Relaxed point defects in Se3In2 (R3m)

Each is one defect in a periodic cell, named by the atoms that it adds and removes. Nearby atoms may have rearranged, and its site needn't be the most stable one. Unless it was free, the lattice is the bulk crystal's, which may come from another functional.

Se in place of one In atom (In19Se31, charge +3), loosely relaxed in r2SCAN+rVV10:
50
Lattice="10.0969 -3.4977 0 -4.0388 2.3318 -9.6621 0 13.9907 0" pbc="T T T"
Se 4.037 2.304 -9.656
Se 2.021 5.765 -9.644
Se -3.916 9.222 -9.565
Se 4.002 9.233 -9.61
Se -1.966 12.775 -9.603
Se 1.886 12.809 -9.553
Se -0.066 2.354 -9.483
Se -1.944 5.625 -9.454
Se -0.014 9.246 -9.532
In 4.017 -0.075 -8.529
In 4.1 6.879 -8.486
In 6.046 10.428 -8.519
In 6.039 3.393 -8.355
In 2.017 10.438 -8.387
In 2.098 3.492 -8.338
In 0.126 6.942 -8.28
In -1.969 10.478 -8.289
Se -2.012 3.431 -8.219
In -0.067 13.953 -8.248
Se 4.081 -0.016 -5.965
Se -1.883 3.524 -5.958
Se 3.785 6.827 -5.943
Se 6.132 10.472 -5.909
Se 1.943 3.465 -5.798
Se 6.044 3.499 -5.811
Se 1.992 10.438 -5.828
Se -0.063 7.014 -5.738
Se -2.029 10.556 -5.708
Se -0.064 13.953 -5.672
In 5.734 8.014 -4.627
In 4.068 11.679 -4.386
In 2.032 1.211 -4.211
In 5.963 1.313 -4.192
In 4.026 4.667 -4.161
In 8.043 4.757 -4.088
In 0.092 4.863 -4.054
In 1.993 8.248 -4.087
In 0.148 11.682 -4.081
In 8.164 -2.342 -4.014
Se 6.083 -1.066 -2.982
Se 6.011 6.002 -2.864
Se 4.172 9.399 -2.947
Se 2.177 12.901 -2.859
Se 3.991 2.388 -2.786
Se 8.034 2.4 -2.831
Se 0.028 2.509 -2.843
Se 2.098 5.928 -2.726
Se -0.005 9.418 -2.725
Se 8.341 9.5 -2.272
Se 9.831 10.302 -0.506

Se in place of one In atom (In19Se31, charge +2, atomic moments summing to 0.7 μB), loosely relaxed in r2SCAN+rVV10:
50
Lattice="10.0969 -3.4977 0 -4.0388 2.3318 -9.6621 0 13.9907 0" pbc="T T T"
Se -1.996 5.788 -9.65
Se 2 5.774 -9.653
Se 4.033 2.312 -9.645
Se -3.952 9.281 -9.593
Se 0 9.304 -9.56
Se 4.025 9.271 -9.584
Se -1.952 12.792 -9.575
Se 1.933 12.814 -9.515
Se -0.069 2.299 -9.409
In 4.074 -0.053 -8.498
In 4.067 6.902 -8.499
In 6.08 10.468 -8.476
In 6.083 3.429 -8.413
In 2.089 3.499 -8.351
In 0.013 6.948 -8.39
In 2.025 10.44 -8.363
In -1.986 10.476 -8.31
Se -1.919 3.433 -8.166
In -0.033 13.913 -8.194
Se 3.778 6.834 -5.957
Se 4.071 -0.038 -5.931
Se 6.016 3.477 -5.855
Se 6.137 10.456 -5.873
Se -1.94 3.405 -5.822
Se 1.954 3.442 -5.809
Se -0.078 7.013 -5.83
Se 1.992 10.457 -5.807
Se -2.031 10.548 -5.733
Se -0.068 13.936 -5.62
In 5.736 8.001 -4.635
In 4.088 11.657 -4.336
In 2.034 1.207 -4.174
In 5.995 1.259 -4.219
In 4.01 4.659 -4.173
In 8.022 4.715 -4.171
In 0.038 4.811 -4.186
In 1.975 8.242 -4.124
In 8.169 -2.292 -3.951
In 0.142 11.698 -4.018
Se 6.052 -1.088 -2.898
Se 8.041 2.388 -2.859
Se 6.013 5.978 -2.891
Se 4.158 9.365 -2.939
Se 4.024 2.378 -2.804
Se 0.062 2.518 -2.802
Se 2.042 5.923 -2.8
Se -0.034 9.395 -2.757
Se 2.197 12.894 -2.822
Se 8.376 9.53 -2.237
Se 9.91 10.335 -0.442
